Relaxed surfaces of Ir4Ge4O5 (P-1)

Miller indices refer to the conventional cell with roughly a = 5.4 Å, b = 5.4 Å, c = 16.5 Å, alpha = 91.1°, beta = 86.1°, gamma = 120.0°. A slab's termination, or an adsorbate's site, needn't be the most stable one. Unless it was free, the lattice is the bulk crystal's, which may come from another functional.

A (001) slab with OH added as an adsorbate (Ge24HIr24O31), relaxed in r2SCAN with the first 39 atoms held:
80
Lattice="-0.0021 9.5157 0 -8.2438 -4.7578 0 0 0 28.3767" pbc="T T F"
O -7.58 -1.582 5.893
O -5.604 0.448 5.907
O -0.107 0.448 5.907
O -2.862 1.144 5.893
O -4.833 3.176 5.893
O -2.857 5.206 5.907
O -5.612 5.902 5.893
O -0.115 5.902 5.893
O -2.085 7.933 5.893
Ge -7.179 -3.165 6.506
Ge -7.184 0.005 6.492
Ge -1.688 0.005 6.492
Ge -4.432 1.593 6.506
Ge -4.437 4.763 6.492
Ge -1.685 6.35 6.506
O -7.189 -3.134 8.238
O -7.211 0.027 8.228
O -1.714 0.027 8.228
O -4.442 1.624 8.238
O -4.463 4.785 8.228
O -1.694 6.382 8.238
Ge -7.168 -3.178 9.981
Ge -7.177 -0.01 9.96
Ge -1.68 -0.01 9.96
Ge -4.42 1.58 9.981
Ge -4.43 4.748 9.96
Ge -1.673 6.338 9.981
Ir -5.814 0.78 11.74
Ir -0.317 0.78 11.74
Ir -3.067 5.538 11.74
Ir -7.172 -1.575 11.752
Ir -3.035 0.781 11.752
Ir -4.425 3.183 11.752
Ir -5.785 5.539 11.752
Ir -0.288 5.539 11.752
Ir -1.678 7.941 11.752
Ir -4.426 -1.592 11.893
Ir -7.175 3.165 11.893
Ir -1.679 3.165 11.893
Ir -7.186 0.009 13.985
Ir -1.673 0.01 13.982
Ir -1.677 4.75 13.978
Ir -4.405 4.766 13.986
Ir -5.775 -2.347 14.095
Ir -4.433 0.014 14.087
Ir -5.823 2.413 14.093
Ir -7.161 4.766 14.098
Ir -3.028 7.149 14.127
Ir -0.318 7.153 14.144
Ir -0.339 2.448 14.195
Ir -3.005 2.455 14.208
Ge -7.096 -3.155 15.883
Ge -4.389 -1.565 15.889
Ge -4.498 1.602 15.877
Ge -7.2 3.19 15.91
Ge -1.674 6.135 15.899
Ge -1.665 2.312 16.177
H -1.76 0.09 16.895
O -1.716 0.943 17.351
O -1.6 3.574 17.44
O -6.853 -2.956 17.593
O -4.311 -1.333 17.599
O -4.799 1.664 17.585
O -7.174 3.477 17.618
O -1.614 6.69 17.562
Ge -1.642 3.32 19.174
Ge -7.125 -3.033 19.314
Ge -4.395 -1.443 19.339
Ge -4.437 1.704 19.291
Ge -1.652 6.484 19.298
Ge -7.157 3.318 19.361
O -3.233 2.873 19.731
O -0.468 2.209 19.823
O -4.013 0.147 19.943
O -1.27 4.886 19.855
O -3.229 6.914 19.907
O -5.959 -1.897 19.95
O -5.965 2.209 19.977
O -6.786 4.909 19.969
O -0.476 7.592 19.953
